Relaxed structures: Ag(001) on HfO2(110) (polar orthorhombic hafnia structure)

The metal film is strained to fit the substrate, and the learned potential PET-MAD placed it. DFT then relaxed the substrate's upper half and the film's two nearest planes, with the rest of the film rigid.

The substrate's slab alone (24 Hf and 48 O atoms), relaxed in r2SCAN+rVV10:
72
Lattice="-7.2482 5.0449 0 -7.2482 -5.0449 0 0 0 28.9882" pbc="T T F"
O -6.848 -1.65 5.515
O -9.702 1.201 5.5
O -2.454 1.201 5.5
O -6.848 3.395 5.515
O -9.609 -1.231 5.671
O -2.361 -1.231 5.671
Hf -11.287 0.007 5.947
Hf -4.039 0.007 5.947
Hf -7.954 -0.073 5.973
Hf -0.706 -0.073 5.973
O -13.192 0.827 6.04
O -5.944 0.827 6.04
O -11.689 -1.812 6.797
O -4.441 -1.812 6.797
Hf -9.733 -2.536 7.228
Hf -6.286 -2.503 7.247
Hf -9.733 2.509 7.228
Hf -6.286 2.542 7.247
O -8.044 -3.778 7.597
O -8.044 1.267 7.597
O -8.005 -1.235 7.702
O -10.879 0.718 7.706
O -3.631 0.718 7.706
O -8.005 3.81 7.702
O -5.897 -3.79 9.059
O -10.331 -1.828 9.101
O -3.083 -1.828 9.101
O -5.897 1.255 9.059
O -5.811 -1.258 9.154
O -5.811 3.787 9.154
Hf -7.611 0.016 9.394
Hf -0.362 0.016 9.394
Hf -11.4 -0.022 9.566
Hf -4.152 -0.022 9.566
O -9.432 0.693 9.977
O -2.184 0.693 9.977
O -7.925 -1.83 10.413
O -7.925 3.215 10.413
Hf -5.964 -2.544 10.815
Hf -5.964 2.501 10.815
Hf -9.755 -2.505 10.987
Hf -9.755 2.54 10.987
O -11.555 1.264 11.227
O -4.307 1.264 11.227
O -7.035 -4.35 11.28
O -11.469 -1.267 11.321
O -4.221 -1.267 11.321
O -7.035 0.694 11.28
O -6.484 -1.803 12.676
O -9.361 1.289 12.678
O -2.113 1.289 12.678
O -6.484 3.242 12.676
O -9.322 -1.254 12.784
O -2.074 -1.254 12.784
Hf -11.079 0.022 13.134
Hf -3.831 0.022 13.134
Hf -7.632 -0.012 13.153
Hf -0.384 -0.012 13.153
O -12.924 0.713 13.584
O -5.676 0.713 13.584
O -11.421 -1.693 14.342
O -4.173 -1.693 14.342
Hf -9.412 -2.594 14.407
Hf -6.078 -2.515 14.434
Hf -9.412 2.451 14.407
Hf -6.078 2.53 14.434
O -7.756 -3.752 14.709
O -7.756 1.293 14.709
O -7.664 -1.319 14.882
O -10.518 0.875 14.865
O -3.27 0.875 14.865
O -7.664 3.726 14.882

The strained film alone (36 Ag atoms), relaxed in r2SCAN+rVV10:
36
Lattice="-7.2482 5.0449 0 -7.2482 -5.0449 0 0 0 28.9882" pbc="T T F"
Ag -6.337 -4.025 17.071
Ag -8.753 -2.343 17.071
Ag -4.726 -1.782 17.071
Ag -11.169 -0.661 17.071
Ag -7.142 -0.101 17.071
Ag -3.116 0.46 17.071
Ag -9.559 1.581 17.071
Ag -5.532 2.141 17.071
Ag -7.948 3.823 17.071
Ag -6.739 -2.064 19.131
Ag -2.712 -1.503 19.131
Ag -9.155 -0.382 19.131
Ag -5.128 0.178 19.131
Ag -1.102 0.739 19.131
Ag -11.571 1.299 19.131
Ag -7.544 1.86 19.131
Ag -3.518 2.421 19.131
Ag -5.934 4.102 19.131
Ag -6.336 -4.026 21.236
Ag -8.752 -2.344 21.236
Ag -4.725 -1.784 21.236
Ag -11.168 -0.663 21.236
Ag -7.141 -0.102 21.236
Ag -3.115 0.459 21.236
Ag -9.557 1.58 21.236
Ag -5.531 2.14 21.236
Ag -7.947 3.822 21.236
Ag -6.739 -2.064 23.273
Ag -2.712 -1.503 23.273
Ag -9.155 -0.382 23.273
Ag -5.128 0.178 23.273
Ag -1.101 0.739 23.273
Ag -11.571 1.299 23.273
Ag -7.544 1.86 23.273
Ag -3.517 2.42 23.273
Ag -5.933 4.102 23.273
